Relaxed surfaces of Ta4NbC4 (I4/m)

Miller indices refer to the conventional cell with roughly a = 7.0 Å, c = 4.5 Å. A slab's termination, or an adsorbate's site, needn't be the most stable one. Unless it was free, the lattice is the bulk crystal's, which may come from another functional.

A (001) slab (16 C, 4 Nb and 16 Ta atoms), relaxed in RPBE:
36
Lattice="7.0454 0 0 0 7.0454 0 0 0 21.661" pbc="T T F"
C 4.903 0.743 7.353
C 0.743 2.143 7.353
C 6.303 4.903 7.353
C 2.143 6.303 7.353
Nb 0 0 7.508
Ta 2.735 1.3 7.588
Ta 5.745 2.735 7.588
Ta 1.3 4.311 7.588
Ta 4.311 5.745 7.588
Ta 4.913 0.736 9.747
C 2.833 1.389 9.699
Ta 0.736 2.132 9.747
C 5.657 2.833 9.699
Nb 3.523 3.523 9.71
C 1.389 4.213 9.699
Ta 6.309 4.913 9.747
C 4.213 5.657 9.699
Ta 2.132 6.309 9.747
Ta 2.787 1.391 11.914
Ta 5.655 2.787 11.914
Ta 1.391 4.259 11.914
Ta 4.259 5.655 11.914
Nb 0 0 11.951
C 4.911 0.69 11.962
C 0.69 2.134 11.962
C 6.355 4.911 11.962
C 2.134 6.355 11.962
Ta 4.823 0.788 14.073
Ta 0.788 2.222 14.073
Ta 6.257 4.823 14.073
Ta 2.222 6.257 14.073
Nb 3.523 3.523 14.153
C 2.78 1.38 14.308
C 5.665 2.78 14.308
C 1.38 4.266 14.308
C 4.266 5.665 14.308

A (001) slab with H added as an adsorbate (16 C, 1 H, 4 Nb and 16 Ta atoms), relaxed in RPBE with the first 18 atoms held:
37
Lattice="7.0454 0 0 0 7.0454 0 0 0 21.661" pbc="T T F"
C 4.903 0.743 6.103
C 0.743 2.143 6.103
C 6.303 4.903 6.103
C 2.143 6.303 6.103
Nb 0 0 6.258
Ta 2.735 1.3 6.338
Ta 5.745 2.735 6.338
Ta 1.3 4.311 6.338
Ta 4.311 5.745 6.338
C 2.833 1.389 8.449
C 5.657 2.833 8.449
C 1.389 4.213 8.449
C 4.213 5.657 8.449
Ta 4.913 0.736 8.497
Ta 0.736 2.132 8.497
Nb 3.523 3.523 8.46
Ta 6.309 4.913 8.497
Ta 2.132 6.309 8.497
Nb 0 0 10.687
C 4.908 0.69 10.716
Ta 2.785 1.391 10.661
C 0.689 2.138 10.716
Ta 5.655 2.785 10.661
Ta 1.391 4.261 10.661
C 6.356 4.908 10.716
Ta 4.26 5.655 10.661
C 2.138 6.356 10.716
H 0.002 0.002 12.809
Ta 4.82 0.785 12.821
Ta 0.785 2.225 12.821
Ta 6.26 4.82 12.821
Ta 2.224 6.261 12.821
Nb 3.522 3.523 12.921
C 2.781 1.388 13.058
C 5.658 2.782 13.058
C 1.387 4.264 13.059
C 4.264 5.658 13.058

A (001) slab with H added as an adsorbate (16 C, 1 H, 4 Nb and 16 Ta atoms), relaxed in RPBE with the first 18 atoms held:
37
Lattice="7.0454 0 0 0 7.0454 0 0 0 21.661" pbc="T T F"
C 4.903 0.743 6.103
C 0.743 2.143 6.103
C 6.303 4.903 6.103
C 2.143 6.303 6.103
Nb 0 0 6.258
Ta 2.735 1.3 6.338
Ta 5.745 2.735 6.338
Ta 1.3 4.311 6.338
Ta 4.311 5.745 6.338
C 2.833 1.389 8.449
C 5.657 2.833 8.449
C 1.389 4.213 8.449
C 4.213 5.657 8.449
Ta 4.913 0.736 8.497
Ta 0.736 2.132 8.497
Nb 3.523 3.523 8.46
Ta 6.309 4.913 8.497
Ta 2.132 6.309 8.497
Nb -0.001 0.001 10.675
C 4.908 0.689 10.715
Ta 2.785 1.372 10.658
C 0.694 2.14 10.709
Ta 5.656 2.792 10.67
Ta 1.385 4.265 10.653
C 6.359 4.918 10.731
Ta 4.266 5.646 10.666
C 2.134 6.346 10.723
Ta 4.805 0.776 12.818
Ta 0.799 2.215 12.802
Ta 2.174 6.24 12.844
Nb 3.569 3.529 12.892
Ta 6.311 4.867 12.859
C 2.788 1.384 13.038
C 1.43 4.195 12.988
C 5.681 2.775 13.07
C 4.267 5.665 13.072
H 0.327 6.385 13.749

A (001) slab with H added as an adsorbate (16 C, 1 H, 4 Nb and 16 Ta atoms), relaxed in RPBE with the first 18 atoms held:
37
Lattice="7.0454 0 0 0 7.0454 0 0 0 21.661" pbc="T T F"
C 4.903 0.743 6.103
C 0.743 2.143 6.103
C 6.303 4.903 6.103
C 2.143 6.303 6.103
Nb 0 0 6.258
Ta 2.735 1.3 6.338
Ta 5.745 2.735 6.338
Ta 1.3 4.311 6.338
Ta 4.311 5.745 6.338
C 2.833 1.389 8.449
C 5.657 2.833 8.449
C 1.389 4.213 8.449
C 4.213 5.657 8.449
Ta 4.913 0.736 8.497
Ta 0.736 2.132 8.497
Nb 3.523 3.523 8.46
Ta 6.309 4.913 8.497
Ta 2.132 6.309 8.497
Nb 0 0 10.696
C 4.91 0.7 10.709
Ta 2.768 1.36 10.661
C 0.7 2.136 10.709
Ta 5.686 2.768 10.661
Ta 1.36 4.278 10.661
C 6.346 4.91 10.708
Ta 4.278 5.686 10.661
C 2.136 6.346 10.709
Ta 4.818 0.794 12.825
Ta 0.794 2.228 12.825
Ta 6.252 4.818 12.825
Ta 2.228 6.251 12.825
C 2.781 1.373 13.052
C 5.673 2.781 13.052
Nb 3.523 3.523 13.066
C 1.373 4.264 13.052
C 4.265 5.673 13.052
H 3.518 3.52 14.865

A (001) slab with N added as an adsorbate (16 C, 1 N, 4 Nb and 16 Ta atoms), relaxed in RPBE with the first 18 atoms held:
37
Lattice="7.0454 0 0 0 7.0454 0 0 0 21.661" pbc="T T F"
C 4.903 0.743 6.103
C 0.743 2.143 6.103
C 6.303 4.903 6.103
C 2.143 6.303 6.103
Nb 0 0 6.258
Ta 2.735 1.3 6.338
Ta 5.745 2.735 6.338
Ta 1.3 4.311 6.338
Ta 4.311 5.745 6.338
C 2.833 1.389 8.449
C 5.657 2.833 8.449
C 1.389 4.213 8.449
C 4.213 5.657 8.449
Ta 4.913 0.736 8.497
Ta 0.736 2.132 8.497
Nb 3.523 3.523 8.46
Ta 6.309 4.913 8.497
Ta 2.132 6.309 8.497
Nb 0 0 10.717
C 4.912 0.689 10.705
Ta 2.807 1.408 10.655
C 0.689 2.134 10.705
Ta 5.637 2.807 10.654
Ta 1.408 4.238 10.654
C 6.356 4.912 10.705
Ta 4.238 5.637 10.654
C 2.134 6.356 10.705
Ta 4.896 0.761 12.794
Ta 0.761 2.15 12.794
Ta 6.284 4.895 12.794
Ta 2.15 6.284 12.795
N 0 0 12.944
Nb 3.523 3.523 12.854
C 2.805 1.392 13.029
C 5.654 2.805 13.029
C 1.392 4.241 13.029
C 4.241 5.654 13.029
